Relaxed structures from a DFT study of F on O's site next to interstitial H in HfO2 (P21/c)

They can include metastable forms and reference structures, such as a clean host or a free molecule. Learned potentials proposed many of the starting structures, and made any amorphous part.

A periodic cell (FHHf48O95), relaxed in HSE06:
145
Lattice="-4.2489 10.3633 -5.2169 4.2489 10.3633 5.2169 11.0918 -5.1816 -5.2374" pbc="T T T"
Hf 7.692 5.434 -8.798
H 7.851 7.391 -8.418
O 5.96 6.435 -7.906
O 6.638 3.851 -7.721
O 6.594 9.091 -7.72
O 8.493 11.224 -7.05
O 8.463 0.84 -7.028
O 3.306 6.015 -7.001
O 8.392 5.849 -6.864
Hf 5.05 4.96 -6.718
Hf 5.072 10.147 -6.745
Hf 7.328 7.543 -6.423
Hf 7.305 2.37 -6.314
Hf 2.179 7.56 -6.309
O 9.071 3.372 -6.05
O 9.049 8.604 -6.086
O 9.061 -1.739 -6.024
O 3.888 3.435 -6.011
O 3.896 8.64 -6.032
O -1.222 8.675 -6.004
O 10.853 11.617 -5.351
O 10.971 -3.897 -5.325
O 5.738 1.246 -5.349
O 10.86 1.235 -5.339
O 0.612 6.45 -5.334
O 5.733 6.437 -5.331
O 10.856 6.423 -5.347
O 0.657 11.638 -5.349
O 5.736 11.627 -5.346
O 6.214 3.913 -5.111
O 1.093 9.118 -5.109
O 6.22 9.107 -5.135
F -1.877 11.8 -4.616
O 8.04 1.722 -4.419
O 2.933 6.905 -4.419
O 8.036 6.93 -4.433
O 2.936 12.094 -4.422
O 8.053 12.071 -4.449
Hf 4.672 7.98 -4.16
Hf 9.753 7.974 -4.16
Hf 9.821 -2.395 -4.12
Hf 4.647 2.793 -4.141
Hf 9.766 2.793 -4.139
Hf -0.479 8.01 -4.124
Hf -0.344 13.223 -4.133
Hf 4.657 13.174 -4.144
Hf 9.76 13.178 -4.144
Hf 6.881 0.201 -3.715
Hf 11.991 0.206 -3.713
Hf 1.757 5.412 -3.713
Hf 6.884 5.413 -3.729
Hf 11.994 5.392 -3.703
Hf 1.767 10.577 -3.705
Hf 6.874 10.572 -3.725
Hf 11.978 10.572 -3.714
Hf 6.879 15.761 -3.704
O 8.584 -0.888 -3.435
O 3.458 4.291 -3.407
O 8.604 4.32 -3.445
O -1.651 9.512 -3.383
O 3.479 9.493 -3.429
O 8.605 9.502 -3.449
O 8.553 14.632 -3.399
O 3.479 14.688 -3.423
O 5.306 1.327 -2.741
O 10.43 1.345 -2.735
O 0.188 6.515 -2.722
O 5.302 6.507 -2.73
O 10.435 6.517 -2.737
O 0.174 11.713 -2.727
O 5.303 11.689 -2.741
O 10.424 11.703 -2.74
O 5.294 16.885 -2.739
O 5.778 -1.33 -2.505
O 0.673 3.845 -2.518
O 5.779 3.845 -2.503
O 10.908 3.855 -2.509
O 0.677 9.025 -2.498
O 5.788 9.022 -2.517
O 10.906 9.026 -2.515
O 0.702 14.221 -2.51
O 5.771 14.202 -2.509
O 2.514 0.911 -1.861
O 7.612 0.873 -1.829
O 2.499 6.045 -1.816
O 7.621 6.056 -1.83
O 12.756 6.06 -1.822
O 2.494 11.229 -1.816
O 7.615 11.229 -1.835
O 2.508 16.442 -1.809
Hf 9.336 10.147 -1.55
Hf 4.215 -0.203 -1.538
Hf -0.904 4.969 -1.52
Hf 4.218 4.969 -1.541
Hf 9.342 4.974 -1.542
Hf -0.892 10.112 -1.493
Hf 4.217 10.141 -1.543
Hf -0.887 15.327 -1.528
Hf 4.225 15.337 -1.534
Hf 1.314 2.413 -1.173
Hf 6.461 2.373 -1.117
Hf 11.558 2.374 -1.104
Hf 1.326 7.548 -1.086
Hf 6.443 7.556 -1.108
Hf 11.575 7.559 -1.092
Hf 1.322 12.73 -1.085
Hf 6.434 12.726 -1.106
Hf 1.32 17.937 -1.068
O 3.04 3.453 -0.767
O 8.167 3.466 -0.822
O 13.273 3.469 -0.821
O 3.04 8.641 -0.808
O 8.159 8.648 -0.823
O 3.035 13.83 -0.817
O 4.878 6.437 -0.123
O 9.997 6.442 -0.13
O 4.863 11.616 -0.129
O 0.291 3.913 0.101
O 5.375 3.941 0.112
O 10.471 3.928 0.097
O 0.252 9.095 0.123
O 5.352 9.101 0.098
O 10.475 9.1 0.093
O 0.239 14.286 0.102
O 5.347 14.295 0.099
O 0.221 19.497 0.139
O 2.079 6.89 0.799
O 7.192 6.912 0.78
O 12.323 6.884 0.785
O 2.071 12.079 0.791
O 7.178 12.064 0.778
O 2.061 17.276 0.817
Hf 3.786 7.988 1.081
Hf 8.91 7.993 1.068
Hf 3.778 13.174 1.058
Hf 6.032 5.433 1.523
Hf 6.007 10.574 1.503
O 2.626 4.271 1.789
O 2.624 9.491 1.819
O 7.718 9.483 1.801
O 2.613 14.676 1.802
O 4.443 6.521 2.493
O 4.438 11.708 2.485
O 4.926 9.037 2.729
Hf 3.374 10.149 3.713

A periodic cell (FHHf48O95, charge -1, net moment 1 μB), relaxed in HSE06:
145
Lattice="-4.2489 10.3633 -5.2169 4.2489 10.3633 5.2169 11.0918 -5.1816 -5.2374" pbc="T T T"
Hf 7.741 5.395 -8.925
O 6.163 6.508 -7.962
O 6.649 3.845 -7.735
O 6.649 9.019 -7.726
O 8.474 0.857 -7.036
O 3.361 6.048 -7.038
O 8.469 6.048 -7.05
O 8.47 11.21 -7.024
Hf 5.082 4.96 -6.76
Hf 5.084 10.149 -6.758
Hf 7.308 2.37 -6.323
Hf 2.191 7.556 -6.309
Hf 7.299 7.55 -6.312
O 9.028 -1.732 -6.04
O 9.031 3.423 -6.049
O 3.912 3.455 -6.035
O -1.207 8.649 -6.021
O 3.906 8.642 -6.038
O 9.062 8.568 -6.049
O 10.85 -3.931 -5.354
O 5.708 6.427 -5.361
O 5.739 11.63 -5.354
O 10.84 11.642 -5.355
O 10.853 1.208 -5.341
O 5.731 1.252 -5.345
O 0.623 6.439 -5.332
O 0.627 11.619 -5.326
O 6.219 3.924 -5.118
O 1.106 9.107 -5.112
O 6.205 9.131 -5.136
F 9.899 5.843 -4.91
O 2.95 12.066 -4.46
O 8.039 1.693 -4.443
O 2.938 6.899 -4.425
O -2.172 12.068 -4.421
O 8.039 12.107 -4.432
O 7.876 7.053 -4.33
Hf 9.764 -2.386 -4.151
Hf 4.666 7.983 -4.151
Hf 9.769 13.173 -4.157
Hf 4.655 2.805 -4.144
Hf 9.743 2.798 -4.138
Hf -0.457 7.985 -4.135
Hf 9.75 7.966 -4.136
Hf -0.458 13.169 -4.122
Hf 4.651 13.167 -4.141
Hf 11.97 5.392 -3.789
Hf 6.867 0.206 -3.712
Hf 11.986 0.202 -3.711
Hf 1.764 5.399 -3.695
Hf 6.863 5.404 -3.694
Hf 1.774 10.591 -3.686
Hf 6.887 10.583 -3.717
Hf 11.98 10.578 -3.719
Hf 6.867 15.759 -3.706
O 8.633 9.554 -3.457
O 8.589 -0.881 -3.428
O 8.52 4.25 -3.373
O 3.475 4.305 -3.419
O -1.632 9.478 -3.4
O 3.48 9.476 -3.432
O 3.472 14.666 -3.409
O 8.587 14.675 -3.434
O 5.305 1.331 -2.731
O 10.421 1.328 -2.74
O 0.192 6.518 -2.719
O 5.29 6.511 -2.725
O 10.429 6.53 -2.693
O 0.167 11.704 -2.698
O 5.333 11.698 -2.743
O 10.422 11.706 -2.74
O 5.305 16.884 -2.729
O 5.785 -1.336 -2.505
O 0.677 3.847 -2.494
O 5.771 3.845 -2.502
O 10.881 3.853 -2.517
O 0.699 9.024 -2.5
O 5.797 9.026 -2.519
O 10.904 9.027 -2.511
O 0.671 14.212 -2.504
O 5.785 14.211 -2.505
O 12.73 6.048 -1.853
O 2.617 11.317 -1.907
O 2.508 0.869 -1.815
O 7.619 0.875 -1.832
O 2.504 6.041 -1.81
O 7.604 6.039 -1.8
O 7.618 11.227 -1.814
O 2.505 16.426 -1.814
Hf 4.226 10.152 -1.551
Hf 4.222 -0.217 -1.527
Hf -0.899 4.958 -1.519
Hf 4.216 4.96 -1.524
Hf 9.332 4.961 -1.535
Hf -0.865 10.125 -1.524
Hf 9.339 10.149 -1.544
Hf -0.883 15.313 -1.514
Hf 4.217 15.326 -1.524
Hf 1.328 2.368 -1.085
Hf 6.443 2.374 -1.098
Hf 11.554 2.378 -1.111
Hf 1.319 7.545 -1.075
Hf 11.555 7.542 -1.113
Hf 6.44 7.555 -1.099
Hf 6.441 12.736 -1.097
Hf 1.32 17.924 -1.089
Hf 1.337 12.717 -1.046
O 3.043 3.458 -0.799
O 8.15 3.467 -0.794
O 13.272 3.462 -0.836
O 8.164 8.635 -0.831
O 3.039 8.652 -0.811
O 3.064 13.849 -0.777
H 0.773 10.932 -0.583
O 4.873 6.435 -0.117
O 9.982 6.433 -0.114
O 4.882 11.617 -0.122
O 0.248 3.899 0.122
O 5.355 3.921 0.109
O 10.465 3.924 0.099
O 0.244 8.963 0.148
O 5.361 9.102 0.102
O 10.467 9.1 0.099
O 0.252 14.341 0.102
O 5.383 14.292 0.108
O 0.241 19.473 0.108
O 2.091 6.871 0.801
O 7.181 6.902 0.794
O 12.299 6.888 0.778
O 2.084 12.119 0.842
O 7.188 12.079 0.793
O 2.068 17.267 0.797
Hf 3.786 7.99 1.074
Hf 8.9 7.982 1.07
Hf 3.794 13.187 1.085
Hf 6.004 5.391 1.525
Hf 6.009 10.578 1.512
O 2.605 4.294 1.817
O 2.602 9.5 1.778
O 7.728 9.49 1.796
O 2.619 14.69 1.808
O 4.437 6.513 2.496
O 4.452 11.697 2.492
O 4.913 9.028 2.708
Hf 3.34 10.157 3.675

A periodic cell (FHHf48O95, charge -2), relaxed in HSE06:
145
Lattice="-4.2489 10.3633 -5.2169 4.2489 10.3633 5.2169 11.0918 -5.1816 -5.2374" pbc="T T T"
Hf 7.709 5.431 -8.78
H 7.928 7.37 -8.352
O 5.961 6.443 -7.92
O 6.616 3.835 -7.726
O 6.592 9.078 -7.723
O 8.462 0.827 -7.035
O 3.305 6.029 -6.997
O 8.485 11.241 -7.048
O 8.299 5.769 -6.795
Hf 5.05 4.969 -6.72
Hf 5.075 10.151 -6.749
Hf 7.328 7.526 -6.412
Hf 7.306 2.363 -6.319
Hf 2.166 7.581 -6.291
O 9.027 8.599 -6.072
O 9.058 -1.734 -6.026
O 9.064 3.326 -6.038
O 3.888 3.445 -6.013
O 3.892 8.648 -6.031
O -1.241 8.697 -5.996
O 5.734 1.242 -5.355
O 0.652 11.645 -5.365
O 5.779 11.628 -5.365
O 10.853 11.641 -5.351
O 10.974 -3.884 -5.321
O 10.865 1.227 -5.349
O 0.613 6.445 -5.335
O 5.719 6.435 -5.327
O 10.836 6.429 -5.304
O 6.213 3.91 -5.116
O 1.071 9.131 -5.116
O 6.211 9.112 -5.131
F -1.887 11.752 -4.643
O 3.092 11.997 -4.551
O 8.035 1.712 -4.424
O 2.923 6.913 -4.406
O 8.025 6.946 -4.409
O 8.06 12.083 -4.444
Hf 9.767 7.97 -4.167
Hf 4.661 13.171 -4.17
Hf 9.818 -2.392 -4.125
Hf 4.652 2.796 -4.141
Hf 9.768 2.784 -4.139
Hf -0.464 8.032 -4.117
Hf 4.65 8.013 -4.144
Hf -0.246 13.141 -4.066
Hf 9.765 13.186 -4.147
Hf 6.879 0.201 -3.72
Hf 12.028 0.189 -3.711
Hf 1.755 5.405 -3.711
Hf 6.876 5.419 -3.732
Hf 12.004 5.415 -3.722
Hf 6.877 10.578 -3.729
Hf 11.98 10.574 -3.731
Hf 6.873 15.767 -3.697
Hf 1.722 10.735 -3.627
O 8.61 4.33 -3.462
O 8.609 9.514 -3.453
O 8.58 -0.898 -3.439
O 3.462 4.289 -3.409
O -1.694 9.462 -3.354
O 3.496 9.521 -3.42
O 8.549 14.644 -3.401
O 3.486 14.687 -3.44
O 5.312 1.328 -2.744
O 10.432 1.338 -2.744
O 0.188 6.502 -2.731
O 5.298 6.515 -2.726
O 10.44 6.522 -2.723
O 5.311 11.7 -2.741
O 10.426 11.695 -2.747
O 5.293 16.896 -2.74
O -0.14 11.642 -2.619
O 5.782 -1.326 -2.509
O 0.679 3.842 -2.514
O 5.786 3.846 -2.519
O 10.91 3.857 -2.511
O 0.654 9.003 -2.487
O 5.812 9.021 -2.513
O 10.907 9.023 -2.516
O 5.783 14.214 -2.506
O 0.671 14.343 -2.481
O 2.525 0.917 -1.88
O 7.632 0.881 -1.876
O 2.492 6.026 -1.806
O 7.621 6.054 -1.832
O 12.763 6.073 -1.828
O 7.622 11.237 -1.837
O 2.523 16.459 -1.821
O 2.454 11.149 -1.74
Hf 9.351 4.98 -1.554
Hf 4.204 10.13 -1.558
Hf 9.335 10.144 -1.559
Hf 4.226 -0.204 -1.524
Hf 4.221 4.943 -1.52
Hf -0.895 4.965 -1.527
Hf -0.906 10.107 -1.463
Hf -0.904 15.323 -1.517
Hf 4.22 15.332 -1.541
Hf 1.349 2.419 -1.16
Hf 1.294 12.737 -1.212
Hf 6.479 2.369 -1.108
Hf 11.563 2.385 -1.114
Hf 1.324 7.548 -1.096
Hf 6.435 7.55 -1.109
Hf 11.573 7.56 -1.093
Hf 6.431 12.73 -1.11
Hf 1.323 17.939 -1.072
O 8.192 3.472 -0.855
O 3.072 3.436 -0.765
O 13.278 3.485 -0.821
O 3.056 8.605 -0.816
O 8.158 8.647 -0.83
O 3.038 13.825 -0.848
O 4.873 6.432 -0.117
O 9.995 6.445 -0.129
O 4.872 11.616 -0.136
O 0.294 3.907 0.104
O 5.437 3.948 0.085
O 10.484 3.94 0.091
O 0.255 9.089 0.136
O 5.354 9.099 0.1
O 10.472 9.096 0.087
O 0.22 14.302 0.103
O 5.346 14.292 0.096
O 0.221 19.51 0.142
O 2.074 6.902 0.805
O 7.192 6.912 0.774
O 12.321 6.885 0.78
O 2.083 12.066 0.771
O 7.187 12.064 0.768
O 2.073 17.261 0.802
Hf 3.754 13.159 1.035
Hf 3.785 7.993 1.084
Hf 8.901 7.993 1.066
Hf 6.016 5.42 1.519
Hf 6.008 10.58 1.5
O 2.642 4.292 1.805
O 2.63 9.496 1.819
O 7.719 9.48 1.8
O 2.615 14.67 1.794
O 4.449 6.564 2.498
O 4.443 11.713 2.482
O 4.935 9.062 2.734
Hf 3.385 10.165 3.713
